Relaxed point defects in CuSiAgZnTe4 (I-4)

Each is one defect in a periodic cell, named by the atoms that it adds and removes. Nearby atoms may have rearranged, and its site needn't be the most stable one. Unless it was free, the lattice is the bulk crystal's, which may come from another functional.

One interstitial H atom (Ag6Cu6HSi6Te24Zn6, charge +1), loosely relaxed in r2SCAN:
49
Lattice="3.0454 -9.1362 -6.0839 3.0454 9.1362 -6.0839 9.1362 -3.0454 6.0839" pbc="T T T"
Ag 6.127 -3.045 -9.15
Zn 9.239 -0.083 -9.003
Ag 5.734 3.35 -8.745
Te 4.58 -4.632 -7.536
Te 7.658 -1.498 -7.491
Te 4.52 1.342 -7.476
Si 6.208 -6.024 -6.177
Cu 9.202 -3.056 -6.071
Cu 3.117 -3.029 -6.098
Si 6.146 -0.022 -6.057
Cu 3.087 3.033 -6.086
Te 4.801 -7.768 -4.769
Te 13.666 -4.561 -4.663
Te 4.667 4.537 -4.662
Te 7.603 -4.546 -4.647
Te 4.669 -1.554 -4.642
Te 10.747 -1.539 -4.644
Te 7.593 1.539 -4.649
H 3.985 -6.511 -3.874
Ag 9.181 -6.121 -3.061
Zn 12.171 -3.101 -3.082
Zn 6.132 -3.043 -3.058
Ag 3.068 -0.004 -3.053
Zn 6.147 3.059 -3.064
Ag 9.166 0.005 -3.023
Te 4.647 1.581 -1.46
Te 10.712 -10.587 -1.438
Te 7.647 -7.673 -1.404
Te 4.668 -4.476 -1.383
Te 10.698 -4.526 -1.435
Te 1.536 -1.591 -1.427
Te 7.63 -1.601 -1.435
Te 10.732 1.579 -1.437
Te 7.631 4.495 -1.431
Si 9.172 -9.16 0.009
Cu 6.148 -6.108 0.039
Si 9.172 -3.055 -0.005
Si 3.075 -3.036 0.021
Cu 6.154 -0.003 -0.008
Si 9.183 3.031 -0.027
Cu 12.167 6.071 -0.023
Te 10.626 -7.554 1.388
Te 7.705 -4.573 1.442
Te 4.54 -1.472 1.426
Te 10.626 -1.503 1.424
Te 7.726 1.497 1.409
Zn 9.153 -6.081 3.034
Ag 6.103 -3.032 3.047
Zn 9.165 -0.013 3.018

One interstitial H atom (Ag6Cu6HSi6Te24Zn6, charge -1), loosely relaxed in r2SCAN:
49
Lattice="3.0454 -9.1362 -6.0839 3.0454 9.1362 -6.0839 9.1362 -3.0454 6.0839" pbc="T T T"
Zn 8.994 0.001 -9.155
Ag 5.916 -3.082 -9.054
Te 7.585 -1.486 -7.52
Te 4.527 1.478 -7.509
Te 4.676 -4.801 -7.39
Cu 3.181 -3.139 -6.157
Cu 9.162 -3.009 -6.109
Si 6.085 0.008 -6.102
Si 6.587 -6.58 -5.625
H 7.444 -7.418 -4.716
Te 13.606 -4.536 -4.683
Te 4.625 -1.532 -4.675
Te 10.711 -1.511 -4.669
Te 7.543 1.596 -4.709
Te 4.585 4.628 -4.656
Te 4.474 -7.661 -4.633
Te 7.615 -4.442 -4.615
Zn 6.087 -3.008 -3.056
Zn 12.171 -3.028 -3.059
Ag 2.973 0.013 -3.125
Ag 9.112 0.056 -3.079
Zn 6.065 3.093 -3.104
Ag 2.956 -6.004 -3.045
Ag 9.181 -6.006 -2.992
Te 4.681 1.492 -1.578
Te 10.631 -10.543 -1.492
Te 7.557 -7.678 -1.493
Te 4.568 -4.461 -1.459
Te 1.456 -1.565 -1.473
Te 7.642 -1.604 -1.458
Te 7.579 4.525 -1.475
Te 10.767 -4.498 -1.38
Te 10.658 1.616 -1.441
Cu 6.107 -6.065 -0.051
Cu 6.154 -0.016 -0.085
Cu 12.092 6.101 -0.055
Si 9.104 -9.112 -0.043
Si 3.011 -3.01 -0.035
Si 9.18 -3.04 -0.021
Cu 12.17 0.031 0.018
Si 9.092 3.056 -0.017
Te 10.553 -7.537 1.364
Te 7.653 -4.544 1.395
Te 4.45 -1.431 1.367
Te 10.531 -1.431 1.431
Te 7.649 1.52 1.412
Zn 9.09 -6.071 2.998
Ag 6.028 -2.978 2.975
Zn 9.176 0.169 3.121

One interstitial H atom (Ag6Cu6HSi6Te24Zn6, atomic moments summing to 0.6 μB), relaxed in r2SCAN:
49
Lattice="3.0454 -9.1362 -6.0839 3.0454 9.1362 -6.0839 9.1362 -3.0454 6.0839" pbc="T T T"
Ag 6.135 -3.011 -9.188
Zn 9.166 -0.096 -8.957
Ag 5.77 3.333 -8.769
Te 4.535 -4.534 -7.594
Te 4.531 1.351 -7.467
Te 7.647 -1.547 -7.44
Si 6.171 -5.994 -6.148
Cu 3.121 -2.999 -6.101
Cu 9.25 -3.044 -6.05
Cu 3.083 3.033 -6.064
Si 6.15 -0.027 -6.048
Te 4.738 -7.931 -4.734
Te 13.636 -4.566 -4.702
Te 7.617 1.544 -4.669
Te 4.681 4.534 -4.656
Te 7.67 -4.476 -4.63
Te 4.677 -1.545 -4.629
Te 10.78 -1.532 -4.637
H 3.98 -6.612 -3.96
Zn 12.191 -3.111 -3.069
Zn 6.187 -3.027 -3.061
Zn 6.152 3.019 -3.065
Ag 9.172 -6.104 -3.049
Ag 3.076 0.004 -3.039
Ag 9.161 -0.01 -3.028
Te 10.729 -10.566 -1.454
Te 4.655 1.584 -1.47
Te 7.651 -7.693 -1.413
Te 4.684 -4.464 -1.4
Te 10.703 -4.519 -1.419
Te 1.542 -1.607 -1.434
Te 7.619 -1.577 -1.398
Te 10.723 1.571 -1.435
Te 7.628 4.49 -1.445
Si 9.197 -9.148 0.012
Cu 6.169 -6.095 0.018
Si 3.086 -3.045 0.019
Si 9.177 -3.04 -0.006
Cu 6.104 0.003 -0.013
Si 9.145 3.008 -0.023
Cu 12.138 6.038 -0.046
Te 10.647 -7.536 1.391
Te 7.71 -4.565 1.446
Te 10.622 -1.502 1.448
Te 7.67 1.487 1.401
Te 4.515 -1.471 1.45
Zn 9.152 -6.092 3.035
Zn 9.174 0.051 3.002
Ag 6.108 -3.025 3.055
